Relaxed crystal structures

NiNb2O6 (P-1), relaxed in r2SCAN+U:
{"group": "P-1", "cell": {"a": 5.011, "b": 7.447, "c": 9.219, "alpha": 102.29, "beta": 90.07, "gamma": 94.51}, "sites": [["Ni", "1a", 0, 0, 0], ["Ni", "2i", -0.0031, 0.0082, 0.6665], ["Nb", "2i", 0.1037, 0.5779, 0.7624], ["Nb", "2i", 0.4564, 0.7209, 0.1078], ["Nb", "2i", 0.4573, 0.7195, 0.4691], ["O", "2i", 0.1029, 0.8245, 0.8014], ["O", "2i", 0.1666, 0.8581, 0.1427], ["O", "2i", 0.1668, 0.8578, 0.4836], ["O", "2i", 0.2387, 0.5374, 0.2567], ["O", "2i", 0.2863, 0.5221, 0.5793], ["O", "2i", 0.288, 0.5251, 0.9273], ["O", "2i", 0.3337, 0.1637, 0.3823], ["O", "2i", 0.3304, 0.1596, 0.9964], ["O", "2i", 0.3404, 0.2121, 0.7]]}

PdV2O6 (P-1), relaxed in r2SCAN+U:
{"group": "P-1", "cell": {"a": 4.87, "b": 7.316, "c": 9.03, "alpha": 102.1, "beta": 90.16, "gamma": 94.11}, "sites": [["Pd", "1a", 0, 0, 0], ["Pd", "2i", 0.0097, 0.0144, 0.666], ["V", "2i", 0.1298, 0.5785, 0.7621], ["V", "2i", 0.4561, 0.7047, 0.1057], ["V", "2i", 0.4629, 0.7073, 0.468], ["O", "2i", 0.126, 0.8148, 0.7993], ["O", "2i", 0.1706, 0.8314, 0.1381], ["O", "2i", 0.1729, 0.8312, 0.4779], ["O", "2i", 0.1911, 0.5193, 0.2525], ["O", "2i", 0.3043, 0.5235, 0.586], ["O", "2i", 0.3039, 0.5254, 0.9206], ["O", "2i", 0.347, 0.1711, 0.3933], ["O", "2i", 0.3524, 0.171, 0.9885], ["O", "2i", 0.3759, 0.2239, 0.7011]]}

NiTa2O6 (P-1), relaxed in r2SCAN+U:
{"group": "P-1", "cell": {"a": 5.009, "b": 7.455, "c": 9.221, "alpha": 102.33, "beta": 89.98, "gamma": 94.29}, "sites": [["Ni", "1a", 0, 0, 0], ["Ni", "2i", -0.0078, 0.0058, 0.6659], ["Ta", "2i", 0.1045, 0.5762, 0.7623], ["Ta", "2i", 0.4572, 0.7194, 0.108], ["Ta", "2i", 0.4563, 0.7176, 0.4681], ["O", "2i", 0.1025, 0.822, 0.8006], ["O", "2i", 0.1677, 0.8581, 0.1434], ["O", "2i", 0.1662, 0.8575, 0.4833], ["O", "2i", 0.2405, 0.5378, 0.2569], ["O", "2i", 0.2874, 0.5226, 0.5786], ["O", "2i", 0.2898, 0.5261, 0.9282], ["O", "2i", 0.3345, 0.1648, 0.3821], ["O", "2i", 0.3276, 0.1604, 0.9963], ["O", "2i", 0.3406, 0.2173, 0.7006]]}

ZnV2O6 (P-1), relaxed in r2SCAN+U:
{"group": "P-1", "cell": {"a": 4.83, "b": 7.188, "c": 8.886, "alpha": 102.28, "beta": 90.14, "gamma": 93.09}, "sites": [["Zn", "1a", 0, 0, 0], ["Zn", "2i", 0.0202, 0.0227, 0.6688], ["V", "2i", 0.1226, 0.5832, 0.7632], ["V", "2i", 0.4553, 0.7126, 0.1064], ["V", "2i", 0.4576, 0.7132, 0.4709], ["O", "2i", 0.1072, 0.8218, 0.8004], ["O", "2i", 0.1685, 0.8433, 0.1407], ["O", "2i", 0.1711, 0.8452, 0.4821], ["O", "2i", 0.1946, 0.5214, 0.2534], ["O", "2i", 0.3008, 0.5262, 0.5856], ["O", "2i", 0.3016, 0.5285, 0.9228], ["O", "2i", 0.3462, 0.1668, 0.3934], ["O", "2i", 0.3492, 0.1652, 0.988], ["O", "2i", 0.372, 0.2202, 0.7013]]}
